Relaxed crystal structures

IrPtB (P-3m1), relaxed in r2SCAN:
{"group": "P-3m1", "cell": {"a": 2.82, "c": 10.668}, "sites": [["Ir", "2d", "1/3", "2/3", 0.1127], ["B", "2d", "2/3", "1/3", 0.2466], ["Pt", "2d", "1/3", "2/3", 0.3847]]}

IrPt2B3 (P63/mmc), relaxed in r2SCAN:
{"group": "P6_3/mmc", "cell": {"a": 3.595, "c": 11.603}, "sites": [["Ir", "2c", "1/3", "2/3", 0.25], ["Pt", "4f", "1/3", "2/3", 0.5922], ["B", "2a", 0, 0, 0], ["B", "4e", 0, 0, 0.1638]]}

IrPt2B3 (P-6m2), relaxed in r2SCAN:
{"group": "P-6m2", "cell": {"a": 3.168, "c": 7.899}, "sites": [["Ir", "1a", 0, 0, 0], ["Pt", "2g", 0, 0, 0.3351], ["B", "2h", "1/3", "2/3", 0.147], ["B", "1d", "1/3", "2/3", 0.5]]}

Ir5Pt4B (R3m), relaxed in r2SCAN:
{"group": "R3m", "cell": {"a": 2.759, "c": 63.398}, "sites": [["Pt", "3a", 0, 0, 0.0234], ["Pt", "3a", 0, 0, 0.395], ["Ir", "3a", 0, 0, 0.7642], ["Ir", "3a", 0, 0, 0.1316], ["Ir", "3a", 0, 0, 0.4998], ["Ir", "3a", 0, 0, 0.8679], ["Ir", "3a", 0, 0, 0.2353], ["Pt", "3a", 0, 0, 0.6045], ["Pt", "3a", 0, 0, 0.9763], ["B", "3a", 0, 0, 0.6665]]}

IrPtB (Fddd), relaxed in r2SCAN:
{"group": "Fddd", "origin": 1, "cell": {"a": 5.713, "b": 9.597, "c": 11.183}, "sites": [["Ir", "16g", 0, 0, 0.3758], ["Pt", "16g", 0, 0, 0.1216], ["B", "16f", 0, 0.3262, 0]]}

IrPtB (Fddd), relaxed in r2SCAN:
{"group": "Fddd", "origin": 1, "cell": {"a": 5.698, "b": 9.728, "c": 11.2}, "sites": [["Pt", "16g", 0, 0, 0.3802], ["Ir", "16g", 0, 0, 0.1243], ["B", "16f", 0, 0.3144, 0]]}

Ir2Pt2B (P3m1), relaxed in r2SCAN:
{"group": "P3m1", "cell": {"a": 2.779, "c": 9.887}, "sites": [["B", "1b", "1/3", "2/3", 0], ["Ir", "1a", 0, 0, 0.1457], ["Pt", "1b", "1/3", "2/3", 0.3822], ["Pt", "1c", "2/3", "1/3", 0.6163], ["Ir", "1a", 0, 0, 0.8536]]}

IrPt3B2 (Pm), relaxed in r2SCAN:
{"group": "Pm", "cell": {"a": 4.172, "b": 3.462, "c": 5.304, "beta": 90.38}, "sites": [["B", "1a", 0, 0, 0], ["B", "1b", 0.5029, 0.5, 0.4263], ["Ir", "1a", 0.4931, 0, 0.183], ["Pt", "1a", 0.66, 0, 0.6807], ["Pt", "1b", 0.1664, 0.5, 0.7609], ["Pt", "1b", 0.9929, 0.5, 0.2548]]}

Tc2Pt2B (P3m1), relaxed in r2SCANh:
{"group": "P3m1", "cell": {"a": 2.808, "c": 9.527}, "sites": [["B", "1b", "1/3", "2/3", 0], ["Tc", "1a", 0, 0, 0.146], ["Pt", "1b", "1/3", "2/3", 0.3714], ["Pt", "1c", "2/3", "1/3", 0.6188], ["Tc", "1a", 0, 0, 0.8485]]}

Ir2Pt7B (R3m), relaxed in r2SCANh:
{"group": "R3m", "cell": {"a": 2.757, "c": 64.786}, "sites": [["B", "3a", 0, 0, 0.6667], ["Ir", "3a", 0, 0, 0.0225], ["Pt", "3a", 0, 0, 0.3926], ["Pt", "3a", 0, 0, 0.7619], ["Pt", "3a", 0, 0, 0.131], ["Pt", "3a", 0, 0, 0.5001], ["Pt", "3a", 0, 0, 0.8691], ["Pt", "3a", 0, 0, 0.2382], ["Pt", "3a", 0, 0, 0.6075], ["Ir", "3a", 0, 0, 0.9775]]}

Tc4Pt5B (R3m), relaxed in r2SCAN:
{"group": "R3m", "cell": {"a": 2.784, "c": 62.394}, "sites": [["B", "3a", 0, 0, 0.6667], ["Tc", "3a", 0, 0, 0.023], ["Pt", "3a", 0, 0, 0.7247], ["Pt", "3a", 0, 0, 0.4296], ["Tc", "3a", 0, 0, 0.131], ["Pt", "3a", 0, 0, 0.8327], ["Pt", "3a", 0, 0, 0.5376], ["Tc", "3a", 0, 0, 0.2385], ["Pt", "3a", 0, 0, 0.608], ["Tc", "3a", 0, 0, 0.9772]]}
